Relaxed structures: amorphous SiO2/HfO2 with an oxide layer of 50% Te and 50% V

Each slab has the added oxide between SiO2 below and HfO2 above. Learned potentials melted, quenched and relaxed it. DFT then relaxed only its middle, for up to 12 steps.

A slab (Hf24O114Si24Te4V4), relaxed in r2SCAN:
170
Lattice="10.5 0 0 0 10.5 0 0 0 30" pbc="T T F"
O 8.274 3.358 5.128
O 6.327 1.685 5.209
O 5.627 4.313 5.443
O 10.084 5.055 5.537
O 4.597 10.316 5.569
O 1.891 0.118 5.668
Si 6.782 3.162 5.7
O 0.167 2.249 5.842
Si 9.652 3.538 5.984
O 1.067 7.062 5.99
O 9.02 7.674 6.009
O 9.786 10.264 5.969
Si 5.993 0.391 6.137
O 7.184 9.766 6.071
O 3.271 8.268 6.209
O 3.303 5.57 6.284
Si 10.114 6.482 6.347
Si 3.222 9.884 6.289
Si 0.534 0.724 6.372
Si 8.67 9.215 6.5
Si 4.653 4.762 6.709
Si 2.508 6.942 6.701
O 6.888 3.154 7.328
O 4.352 3.371 7.545
O 9.363 3.619 7.567
O 5.704 0.952 7.661
O 5.41 5.811 7.675
O 3.261 10.345 7.841
O 9.987 6.098 7.939
O 0.81 0.624 8.001
Si 5.638 2.513 8.134
O 8.748 9.251 8.121
O 2.224 7.022 8.294
Si 9.175 4.836 8.606
O 6.569 7.898 8.619
Si 2.168 0.381 8.891
O 7.698 5.417 8.87
Si 6.348 6.304 8.875
Si 7.736 8.824 9.273
O 2.578 1.936 9.364
O 2.925 4.788 9.632
O 5.872 2.693 9.651
Si 2.317 6.328 9.807
O 7.146 10.14 10.018
O 9.647 4.337 10.065
O 2.191 9.945 10.211
Si 2.688 3.269 10.299
O 5.597 6.079 10.305
O 8.564 7.907 10.321
O 0.974 6.014 10.729
O 3.095 7.492 10.673
Si 5.462 2.663 11.195
O 1.335 3.419 11.171
Si 0.25 4.62 11.221
O 3.912 3.001 11.336
Si 2.756 8.935 11.387
Si 7.133 0.118 11.569
O 5.897 1.206 11.675
O 6.383 3.94 11.678
Si 6.081 5.559 11.753
Si 8.276 7.722 11.9
O 7.427 6.371 12.133
O 8.364 0.89 12.236
O 4.005 9.578 12.244
O 7.473 9.098 12.317
O 1.544 8.694 12.417
O 10.05 4.513 12.72
O 9.66 7.506 12.682
O 5.082 5.634 13.024
Te 8.467 3.256 13.123
Si 0.309 8.42 13.388
Si 4.686 9.868 13.748
O 5.027 2.994 13.769
O 6.19 0.013 13.868
O 10.103 9.747 13.883
Hf 8.282 10.459 14.186
V 5.501 4.418 14.304
O 7.344 4.37 14.323
O 4.888 8.345 14.371
O 8.942 2.11 14.484
O 0.915 7.5 14.633
O 3.735 0.275 14.699
O 7.746 8.517 15.012
V 6.159 8.423 15.624
O 4.568 4.837 15.705
Te 0.174 6.198 15.778
O 1.7 5.043 15.898
O 8.612 0.099 16.163
V 3.592 0.834 16.438
O 2.403 1.887 16.39
O 5.539 9.695 16.594
O 5.886 7.239 16.781
O 3.342 6.848 17.107
Te 3.179 5.007 17.164
O 0.362 7.159 17.321
O 3.047 9.95 17.341
V 8.932 0.968 17.541
O 4.666 1.665 17.646
O 8.023 2.393 17.683
Hf 4.315 8.456 17.829
O 0.069 1.381 17.908
O 1.945 5.399 18.814
O 8.362 0.223 18.988
Hf 0.916 7.143 19.34
O 5.689 8.744 19.252
O 6.096 3.616 19.405
O 9.667 3.597 19.403
O 2.602 8.276 19.358
O 9.819 8.624 19.363
Hf 4.568 2.165 19.541
O 2.624 2.935 19.536
Te 8.042 7.62 19.459
Hf 0.686 2.199 19.638
O 9.418 6.252 19.586
Hf 7.859 2.379 19.725
O 4.011 0.377 20.326
O 1.146 0.392 20.368
O 6.329 1.237 20.403
O 4.215 5.782 20.539
O 7.191 6.379 20.681
O 9.44 1.487 20.766
Hf 2.61 4.659 20.793
Hf 2.593 9.546 20.909
Hf 5.814 9.841 20.855
Hf 9.774 10.031 20.851
Hf 9.716 4.777 20.979
Hf 5.897 4.866 20.962
O 0.977 5.951 21.035
O 7.85 8.893 21.103
O 0.812 3.436 21.407
O 4.341 3.37 21.425
O 7.864 3.698 21.392
O 0.795 8.64 21.447
O 4.33 8.652 21.536
O 2.576 4.625 23.067
O 6.077 4.629 23.068
O 9.569 4.629 23.069
O 2.576 9.873 23.062
O 6.077 9.877 23.063
O 9.568 9.878 23.063
O 2.579 2.098 23.257
O 6.081 2.1 23.263
O 9.579 2.102 23.261
O 2.579 7.347 23.259
O 6.079 7.35 23.264
O 9.577 7.35 23.261
Hf 0.829 3.213 23.549
Hf 4.329 3.214 23.549
Hf 0.829 8.462 23.545
Hf 4.33 8.463 23.546
Hf 7.828 8.467 23.549
Hf 7.829 3.218 23.552
Hf 2.579 0.626 24.645
Hf 6.08 0.627 24.649
Hf 9.578 0.628 24.647
Hf 2.579 5.877 24.649
Hf 6.08 5.878 24.653
Hf 9.577 5.879 24.652
O 0.827 4.583 25.02
O 4.329 4.582 25.022
O 7.826 4.585 25.03
O 0.826 9.832 25.015
O 4.328 9.832 25.017
O 7.827 9.834 25.025
O 0.83 1.773 25.074
O 4.328 1.773 25.075
O 7.83 1.775 25.075
O 0.829 7.025 25.075
O 4.328 7.025 25.076
O 7.83 7.026 25.077

A slab (Hf24O114Si24Te4V4), relaxed in r2SCAN:
170
Lattice="10.5 0 0 0 10.5 0 0 0 30" pbc="T T F"
O 10.432 10.447 5.004
O 2.629 0.649 5.105
O 0.204 5.222 5.102
O 7.85 9.579 5.128
O 2.8 4.302 5.222
O 0.784 2.546 5.283
O 5.471 4.987 5.334
O 8.093 5.905 5.293
O 6.049 7.687 5.487
O 9.876 7.841 5.456
O 5.212 10.276 5.501
Si 1.084 0.961 5.586
Si 1.238 4.073 5.683
Si 9.383 9.387 5.697
O 4.524 2.376 5.817
Si 6.55 6.152 5.8
Si 9.622 6.257 5.803
Si 4.257 4.004 5.917
Si 6.425 9.243 5.885
Si 4.026 0.804 5.974
O 1.032 0.646 7.173
O 1.184 4.244 7.295
O 9.28 9.691 7.303
O 6.723 6.075 7.395
O 9.85 6.064 7.421
O 3.598 0.367 7.507
O 4.113 4.438 7.474
O 6.734 9.429 7.487
Si 2.177 0.593 8.296
O 7.815 1.216 8.341
Si 0.467 5.274 8.315
Si 8.024 10.09 8.251
O 5.628 2.714 8.621
Si 4.791 4.058 8.909
O 1.549 6.282 9.031
Si 6.569 6.425 8.989
O 2.238 1.918 9.149
O 1.819 9.787 9.174
Si 6.772 1.892 9.411
O 5.585 7.639 9.419
O 10.404 4.355 9.538
O 5.844 5.101 9.55
O 10.132 8.228 9.65
O 7.938 9.497 9.71
O 7.94 6.817 9.834
O 3.699 3.792 10.077
O 7.696 2.876 10.296
Si 8.66 8.197 10.322
Si 0.837 9.147 10.26
O 6.021 0.845 10.407
Si 2.821 2.509 10.527
Si 1.971 6.588 10.59
O 3.58 6.666 10.71
O 4.209 9.404 10.672
Si 4.693 7.851 10.761
Si 0.423 4.13 11.071
O 1.604 8.064 11.166
O 0.22 10.325 11.175
Si 4.81 0.271 11.323
O 1.528 2.981 11.341
O 3.649 1.404 11.355
O 1.162 5.516 11.498
Si 8.343 2.661 11.75
O 9.639 3.633 11.921
O 8.761 8.731 11.874
O 8.635 1.083 11.993
O 5.465 7.738 12.209
Si 9.461 10.2 12.216
O 7.261 3.158 12.832
O 5.263 10.377 12.843
V 5.495 8.79 13.667
O 9.956 10.208 13.741
O 10.147 6.8 13.907
O 1.08 4.509 14.209
Si 7.271 3.718 14.332
O 6.974 8.708 14.411
O 6.012 4.74 14.533
O 1.925 2.116 14.746
O 8.653 4.48 14.658
V 10.198 5.378 14.709
O 4.305 8.427 14.793
Te 0.657 8.789 14.918
Te 0.165 1.578 15.117
O 7.025 2.501 15.347
O 4.105 3.131 15.86
Hf 2.129 3.864 15.87
O 3.637 5.604 15.919
O 0.84 10.496 15.926
V 5.002 4.531 15.962
O 8.573 0.304 16.069
O 9.714 8.306 16.083
O 0.198 5.598 16.344
O 1.823 8.123 16.277
O 6.051 10.432 16.343
V 7.177 1.135 16.509
Hf 7.654 8.782 16.518
O 0.443 2.677 16.712
O 5.948 7.512 16.784
Hf 3.771 7.687 16.888
O 5.991 4.544 17.361
O 2.204 4.13 17.861
Hf 0.018 6.998 17.89
O 8.359 7.171 17.895
O 7.219 1.897 18.058
O 2.077 6.783 18.147
O 7.71 9.637 18.233
Hf 6.536 6.421 18.439
O 3.81 8.938 18.353
O 4.437 6.264 18.54
O 2.428 1.39 18.621
Hf 0.928 2.877 18.791
Te 1.327 10.136 18.862
O 10.303 8.667 19.188
O 10.486 0.941 19.27
O 10.468 5.703 19.327
Hf 6.556 3.21 19.355
O 7.441 4.986 19.519
Te 2.875 5.675 19.46
O 9.628 3.261 19.563
O 4.644 3.11 19.719
O 6.242 7.938 19.714
Hf 8.313 8.733 19.891
O 4.795 0.155 20.347
Hf 3.538 1.644 20.346
Hf 4.434 8.734 20.308
O 1.891 3.08 20.61
O 2.93 7.206 20.597
O 2.124 10.269 20.581
Hf 9.207 4.97 20.81
Hf 9.247 1.744 20.925
O 8.124 10.455 20.883
O 7.492 2.715 20.951
O 8.387 6.961 21.017
O 9.782 3.293 22.134
O 0.298 5.545 22.142
O 5.569 8.749 22.102
O 0.26 1.151 22.25
O 5.562 5.569 22.276
O 5.685 1.762 22.443
O 2.95 5.266 22.445
O 0.443 8.657 22.4
O 2.873 8.728 22.386
O 2.89 1.61 22.531
Hf 2.05 3.474 22.673
O 8.145 4.967 22.735
Hf 1.843 6.928 22.692
Hf 6.877 10.423 22.679
Hf 1.762 10.425 22.756
Hf 7.086 6.793 22.862
O 8.121 8.819 22.906
O 8.196 1.334 23.331
Hf 6.997 3.272 23.821
Hf 4.36 8.701 23.8
Hf 9.724 5.152 23.919
Hf 4.48 5.402 23.954
Hf 9.782 8.494 23.957
Hf 4.412 1.515 24.053
Hf 9.957 1.815 24.052
O 3.636 3.479 24.123
O 0.721 3.478 24.199
O 5.709 7.231 24.236
O 5.655 10.238 24.249
O 0.53 6.904 24.261
O 3.217 7.019 24.29
O 8.59 6.844 24.38
O 0.129 10.389 24.405
O 3.106 10.361 24.362
O 6.168 4.757 24.741
O 8.808 3.424 24.761
O 5.938 2.205 25.061

A slab (Hf24O114Si24Te4V4), relaxed in r2SCAN:
170
Lattice="10.5 0 0 0 10.5 0 0 0 30" pbc="T T F"
O 8.019 7.15 5.194
O 6.321 9.27 5.3
O 5.318 6.712 5.446
O 8.17 0.663 5.65
O 4.869 4.063 5.587
O 5.598 1.404 5.822
O 0.346 6.641 5.842
Si 6.573 7.713 5.772
O 3.066 2.214 6
Si 6.651 0.181 6.087
O 2.818 5.676 6.093
O 0.367 1.914 6.238
Si 4.449 5.534 6.187
Si 9.285 6.987 6.233
Si 4.62 2.615 6.319
O 8.524 3.012 6.419
Si 9.27 1.555 6.515
O 1.88 10.378 6.565
Si 1.857 1.486 6.797
Si 1.638 6.504 6.843
O 9.398 8.479 6.885
O 8.886 5.684 7.115
O 2.342 7.92 7.163
O 6.735 7.722 7.392
Si 8.494 4.187 7.532
O 6.513 10.289 7.685
O 9.37 0.597 7.838
O 4.791 5.529 7.782
Si 1.972 9.331 7.798
O 4.869 2.918 7.921
Si 9.541 9.507 8.141
O 7.057 4.287 8.232
O 1.124 5.967 8.31
O 2.27 1.735 8.385
Si 6.81 8.898 8.502
O 9.59 3.572 8.56
Si 5.484 4.293 8.577
O 0.569 9.319 8.635
O 3.149 9.835 8.79
O 8.322 9.051 9.127
Si 2.991 0.796 9.537
O 5.768 8.53 9.677
Si 1.079 5.816 9.888
O 5.357 4.588 10.147
O 4.425 1.096 10.242
Si 9.654 3.583 10.168
O 2.391 4.971 10.365
O 10.298 5.037 10.505
O 1.114 7.3 10.529
O 8.139 3.45 10.649
O 2.022 0.865 10.828
O 10.453 2.361 10.847
Si 5.128 8.265 11.142
O 3.55 7.912 11.21
O 6.478 1.699 11.638
Si 5.486 5.201 11.646
Si 5.111 0.843 11.713
O 5.779 6.83 11.697
Si 1.18 1.864 11.781
Si 2.084 7.551 11.795
O 5.318 9.713 11.921
Si 7.373 2.99 11.977
Si 2.569 4.705 11.973
O 1.903 3.254 12.26
O 6.622 4.358 12.449
O 4.122 4.752 12.38
O 2.011 6.123 12.638
O 1.556 8.783 12.656
O 4.184 1.577 12.877
O 0.756 0.836 12.999
O 8.497 2.554 13.061
Si 1.279 9.969 13.723
O 6.391 1.023 14.379
O 2.67 10.286 14.508
O 0.156 3.025 14.562
O 7.664 9.077 14.593
V 9.126 2.549 14.677
Te 4.281 1.905 14.788
O 2.668 2.858 14.775
O 9.173 6.819 14.843
O 0.261 9.28 14.814
O 5.326 3.569 14.994
Te 7.401 7.287 15.23
O 8.874 0.97 15.443
O 8.213 3.854 15.413
Te 0.568 7.425 15.45
Te 7.147 0.066 15.746
O 4.984 9.246 15.716
V 3.381 9.541 16.023
V 1.488 3.331 16.226
V 6.626 3.726 16.195
O 1.17 4.926 16.183
O 2.487 8.085 16.256
O 6.66 2.247 17.022
O 0.097 2.487 17.035
O 7.296 7.767 17.023
O 6.516 5.101 17.078
O 10.273 7.673 17.084
O 3.212 0.252 17.197
O 2.628 3.1 17.483
O 4.882 8.28 18.732
O 8.466 0.581 18.774
O 8.405 3.184 18.847
Hf 6.553 6.943 18.816
O 5.184 0.54 18.857
Hf 3.425 1.693 18.858
Hf 10.082 1.874 18.866
O 5.045 3.027 18.864
O 1.584 5.837 18.886
O 4.835 5.806 18.895
O 8.561 6.141 18.917
O 1.626 8.41 18.931
O 1.424 0.92 19.007
Hf 10.446 7.072 19.017
Hf 6.753 1.972 19.205
Hf 3.249 7.202 19.296
O 6.974 8.575 20.045
O 10.478 3.378 20.143
O 10.044 8.627 20.216
O 3.076 3.301 20.308
Hf 4.942 4.413 20.345
Hf 8.482 4.615 20.297
Hf 5.076 9.668 20.288
Hf 1.513 9.873 20.323
Hf 8.498 9.873 20.403
Hf 1.543 4.562 20.453
O 3.322 0.583 20.695
O 6.747 3.379 20.688
O 6.715 5.868 20.696
O 3.319 8.603 20.73
O 6.772 0.599 20.848
O 10.197 0.63 20.823
O 10.277 5.868 20.832
O 3.259 5.867 20.89
O 1.506 4.718 22.477
O 5.001 4.719 22.48
O 8.511 4.721 22.48
O 1.501 9.969 22.472
O 5.011 9.97 22.473
O 8.506 9.971 22.473
O 1.51 1.997 22.66
O 5.004 1.998 22.666
O 8.507 1.997 22.666
O 1.507 7.243 22.67
O 5.006 7.245 22.668
O 8.504 7.246 22.668
Hf 3.256 0.879 22.951
Hf 6.756 0.88 22.954
Hf 10.258 0.878 22.953
Hf 3.256 6.126 22.963
Hf 6.755 6.129 22.96
Hf 10.255 6.127 22.962
Hf 1.509 3.462 24.058
Hf 5.005 3.462 24.061
Hf 8.509 3.462 24.059
Hf 1.506 8.713 24.057
Hf 5.007 8.714 24.057
Hf 8.506 8.717 24.057
O 3.252 4.753 24.436
O 6.756 4.756 24.431
O 10.261 4.755 24.437
O 3.254 10.003 24.419
O 6.758 10.009 24.429
O 10.255 10.007 24.428
O 3.256 2.309 24.486
O 6.756 2.315 24.482
O 10.26 2.312 24.479
O 3.258 7.563 24.488
O 6.755 7.566 24.486
O 10.254 7.565 24.485

A slab (Hf24O114Si24Te4V4), relaxed in r2SCAN:
170
Lattice="10.5 0 0 0 10.5 0 0 0 30" pbc="T T F"
O 5.676 0.878 5.114
O 5.989 3.707 5.246
O 4.788 8.552 5.33
O 7.83 5.786 5.522
O 5.156 6.067 5.877
Si 5.198 10.013 5.933
Si 5.959 2.256 5.997
Si 6.423 5.077 6.022
O -0.001 6.681 5.969
O 2.629 6.923 6.009
Si 4.192 7.309 6.236
O 2.158 2.069 6.391
O 1.403 4.589 6.386
Si 8.938 6.659 6.377
O 8.448 8.192 6.37
O 8.978 0.225 6.605
O 7.445 2.252 6.62
O 3.774 10.405 6.603
Si 1.363 6.176 6.709
O 10.113 2.678 6.912
O 6.44 9.789 6.955
O 4.737 2.256 7.096
Si 1.163 3.161 7.072
Si 3.377 1.341 7.186
Si 8.837 1.728 7.217
Si 8.029 9.513 7.162
O 6.666 4.734 7.617
O 4.245 7.67 7.834
O 8.926 6.031 7.887
O 1.363 6.406 8.337
O 6.693 7.176 8.457
O 1.645 3.34 8.628
Si 7.486 5.762 8.571
O 2.813 1.052 8.684
O 8.643 1.626 8.825
O 1.856 8.951 8.837
O 8.263 9.516 8.773
Si 5.213 7.354 9.074
O 0.29 0.346 9.364
Si 1.878 10.447 9.444
Si 9.173 0.21 9.485
Si 1.667 7.481 9.52
O 5.197 8.755 9.899
O 4.92 6.007 9.958
Si 1.353 3.722 10.145
O 7.713 5.498 10.156
O 2.048 5.097 10.537
O 2.952 7.255 10.452
O 0.359 7.441 10.499
O 10.255 3.691 10.611
Si 3.574 5.702 10.939
O 2.41 10.393 10.972
O 8.913 0.134 11.088
O 1.972 2.588 11.134
O 6.357 0.224 11.166
Si 5.705 9.232 11.325
O 4.106 4.114 11.409
Si 7.662 0.773 11.925
O 6.745 8.088 11.88
O 8.066 2.381 11.962
Te 7.277 6.218 11.991
Si 0.084 7.232 12.069
Te 9.991 2.599 12.178
Si 3.178 3.062 12.187
O 9.057 6.716 12.191
Si 3.303 0.157 12.284
O 3.936 1.635 12.438
O 4.461 9.498 12.358
O 3.908 6.217 12.512
O 0.278 8.745 12.693
O 1.019 6.299 13.002
O 7.558 0.268 13.446
O 9.914 3.946 13.433
O 2.329 3.606 13.467
O 2.34 10.452 13.585
Te 3.275 7.3 13.889
V 0.809 9.714 14.029
O 5.636 4.373 14.071
O 7.391 6.374 14.169
O 10.018 0.402 14.279
Hf 1.047 4.778 14.455
O 5.002 7.19 14.639
O 8.642 8.705 14.701
Si 8.519 10.293 14.655
V 5.92 5.622 14.996
O 2.591 6.029 15.094
O 1.07 8.813 15.316
O 10.07 5.896 15.734
Hf 8.425 7.198 15.932
O 8.06 0.326 16.078
O 10.181 2.411 16.343
O 1.54 4.164 16.375
O 7.155 5.701 16.444
O 4.796 5.301 16.482
O 2.215 1.478 16.701
V 1.139 2.47 17.329
V 0.144 6.223 17.441
Hf 8.922 1.342 17.508
Hf 3.049 5.128 17.463
O 9.823 7.666 17.496
O 4.436 7.919 17.525
O 7.314 7.978 17.59
Te 4.19 9.752 17.701
O 7.42 2.514 17.82
Hf 5.892 6.452 17.914
O 1.77 6.581 17.852
O 0.267 1.518 18.599
O 9.923 5.227 18.604
O 2.224 3.612 18.66
O 2.716 9.866 18.84
O 6.743 4.731 19.024
O 4.303 5.579 18.996
O 5.588 10.103 18.96
O 8.755 10.496 19.106
Si 7.271 3.181 19.283
Hf 7.706 8.637 19.561
O 6.152 7.242 19.898
O 8.758 2.987 20.003
O 6.217 2.368 20.197
O 8.896 7.255 20.226
O 3.516 1.752 20.511
Hf 9.245 5.328 20.61
Hf 2.239 0.185 20.675
Hf 9.661 1.037 20.689
Hf 2.247 3.437 20.655
Hf 5.581 5.475 20.713
Hf 5.465 0.627 20.77
O 0.927 1.918 20.961
O 7.201 9.926 21.138
O 0.353 9.957 21.13
O 0.524 4.58 21.177
O 3.915 4.435 21.27
O 7.411 4.796 21.324
O 3.946 9.817 21.28
O 2.177 0.6 22.866
O 5.676 0.604 22.866
O 9.169 0.605 22.867
O 2.178 5.85 22.865
O 5.675 5.853 22.864
O 9.169 5.854 22.865
O 2.181 3.324 23.057
O 5.681 3.327 23.062
O 9.181 3.328 23.063
O 2.182 8.575 23.058
O 5.682 8.577 23.063
O 9.18 8.579 23.063
Hf 0.431 4.441 23.349
Hf 3.931 4.442 23.349
Hf 0.432 9.691 23.35
Hf 7.43 4.444 23.352
Hf 3.932 9.691 23.351
Hf 7.43 9.694 23.354
Hf 2.181 1.855 24.449
Hf 2.181 7.104 24.448
Hf 5.681 1.856 24.452
Hf 9.18 1.858 24.452
Hf 5.681 7.104 24.451
Hf 9.18 7.107 24.451
O 0.428 0.562 24.819
O 3.932 0.561 24.822
O 7.426 0.565 24.826
O 0.428 5.811 24.817
O 3.931 5.81 24.821
O 7.426 5.814 24.824
O 0.433 3.003 24.876
O 3.929 3.003 24.876
O 7.432 3.006 24.878
O 0.433 8.252 24.875
O 3.93 8.252 24.876
O 7.432 8.255 24.878

A slab (Hf24O114Si24Te4V4), relaxed in r2SCAN:
170
Lattice="10.5 0 0 0 10.5 0 0 0 30" pbc="T T F"
O 8.543 4.627 5.236
O 1.223 1.496 5.267
O 0.797 4.043 5.26
O 10.306 6.548 5.258
O 5.775 4.204 5.496
O 3.434 2.932 5.551
O 0.224 9.252 5.595
Si 10.056 5 5.74
Si 1.808 2.898 5.875
Si 1.114 0.074 6.048
Si 7.151 4.893 6.059
O 6.842 6.506 6.092
O 2.092 7.518 6.088
Si 0.482 7.724 6.14
O 2.669 10.062 6.101
O 4.549 8.046 6.398
Si 4.738 3.371 6.454
Si 3.081 8.616 6.735
Si 5.918 7.465 7.029
O 5.706 2.26 7.224
O 0.391 0.531 7.416
O 10.038 4.964 7.371
O 1.788 3.089 7.513
O 7.397 4.171 7.506
O 6.677 8.809 7.51
O 8.363 1.619 7.601
O 4.088 4.281 7.65
O 0.072 7.45 7.715
Si 7.131 2.637 7.991
Si 9.507 0.617 8.224
O 5.611 6.534 8.321
O 2.691 8.867 8.301
O 8.942 9.605 8.328
Si 2.647 4.184 8.385
O 1.87 5.605 8.375
Si 0.286 5.98 8.396
Si 7.537 9.067 8.856
O 6.967 2.608 9.591
O 4.375 10.251 9.625
O 9.945 1.071 9.672
Si 6.369 6.595 9.742
O 7.593 7.662 9.652
Si 2.926 9.546 9.752
O 2.851 3.81 9.939
O 10.241 5.819 9.909
O 6.894 10.135 9.88
O 1.965 0.182 10.404
O 7.037 5.287 10.364
O 5.17 7.006 10.711
Si 5.538 10.37 10.733
O 9.788 3.336 10.758
O 2.97 8.363 10.885
Si 9.679 1.755 11.074
Si 6.92 2.218 11.162
Si 10.197 4.827 11.204
O 5.61 1.321 11.415
Si 2.611 3.876 11.545
O 8.222 1.37 11.608
Si 4.337 7.97 11.668
O 1.202 4.695 11.844
Si 1.815 0.907 11.881
Si 7.351 5.008 11.938
O 5.239 9.293 11.903
O 2.59 2.314 11.978
O 0.252 1.21 12.127
O 6.937 3.472 12.153
O 8.952 5.319 12.167
O 3.851 4.613 12.295
O 6.296 5.791 12.886
O 4.026 7.14 13.013
O 2.279 10.338 13.02
Si 4.696 5.649 13.231
Te 1.336 8.912 13.892
O 10.438 9.866 14.647
O 4.577 5.257 14.784
O 2.131 1.974 15.031
O 5.47 10.469 15.101
O 2.568 8.876 15.331
O 0.352 7.59 15.862
O 8.092 10.373 15.863
O 8.103 7.933 16.042
V 9.264 9.168 16.042
Te 4.836 1.388 16.126
O 6.42 2.519 16.255
O 5.243 7.597 16.278
V 4.541 6.065 16.371
Te 1.175 1.985 16.565
V 1.838 7.78 16.609
Hf 6.5 9.212 16.564
O 2.825 6.286 16.723
O 2.18 3.429 17.411
O 8.626 4.35 17.398
O 5.345 5.105 17.418
O 2.129 0.629 17.455
V 7.651 2.97 17.511
O 5.365 0.262 17.559
O 9.7 9.443 17.637
O 8.64 1.703 17.826
O 1.66 8.576 17.998
O 6.992 9.138 18.498
O 6.901 3.402 19.047
Te 1.976 4.446 19.082
O 0.162 3.567 19.169
O 10.444 6.311 19.244
O 3.834 3.764 19.336
O 4.012 6.407 19.343
Hf 9.032 4.969 19.435
O 7.255 6.09 19.415
O 3.779 9.09 19.4
Hf 8.845 10.324 19.354
Hf 2.147 10.358 19.416
O 0.196 0.706 19.459
O 3.796 1.092 19.472
O 7.165 0.859 19.645
Hf 5.438 5.037 19.672
Hf 5.423 10.261 19.67
O 8.974 8.682 20.512
O 1.67 8.778 20.676
O 1.928 3.458 20.82
Hf 3.666 7.609 20.815
Hf 0.159 2.216 20.851
Hf 3.773 2.407 20.947
O 8.888 3.501 20.891
Hf 0.273 7.381 20.9
Hf 7.282 7.478 20.901
Hf 7.2 2.347 20.971
O 5.695 8.722 20.968
O 5.536 3.554 21.158
O 1.984 1 21.31
O 8.986 0.97 21.343
O 5.423 0.988 21.405
O 5.513 6.227 21.383
O 8.976 6.199 21.386
O 1.99 6.325 21.366
O 0.22 2.137 23.019
O 3.726 2.134 23.013
O 7.231 2.134 23.014
O 0.229 7.389 23.027
O 3.736 7.389 23.019
O 7.23 7.387 23.023
O 0.227 4.863 23.217
O 3.73 4.861 23.204
O 7.229 4.859 23.213
O 0.225 10.109 23.219
O 3.726 10.109 23.212
O 7.23 10.106 23.215
Hf 1.976 0.726 23.502
Hf 5.478 0.722 23.496
Hf 8.976 0.726 23.503
Hf 1.98 5.979 23.503
Hf 5.48 5.978 23.501
Hf 8.977 5.979 23.509
Hf 0.226 3.391 24.603
Hf 3.728 3.391 24.595
Hf 7.227 3.386 24.6
Hf 0.227 8.642 24.613
Hf 3.729 8.64 24.606
Hf 7.228 8.639 24.609
O 1.976 2.099 24.97
O 5.479 2.095 24.965
O 8.974 2.096 24.976
O 1.981 4.539 25.025
O 5.475 4.537 25.026
O 8.975 4.538 25.033
O 1.986 7.347 24.978
O 5.479 7.345 24.979
O 8.977 7.346 24.985
O 1.977 9.79 25.033
O 5.477 9.788 25.029
O 8.975 9.79 25.037
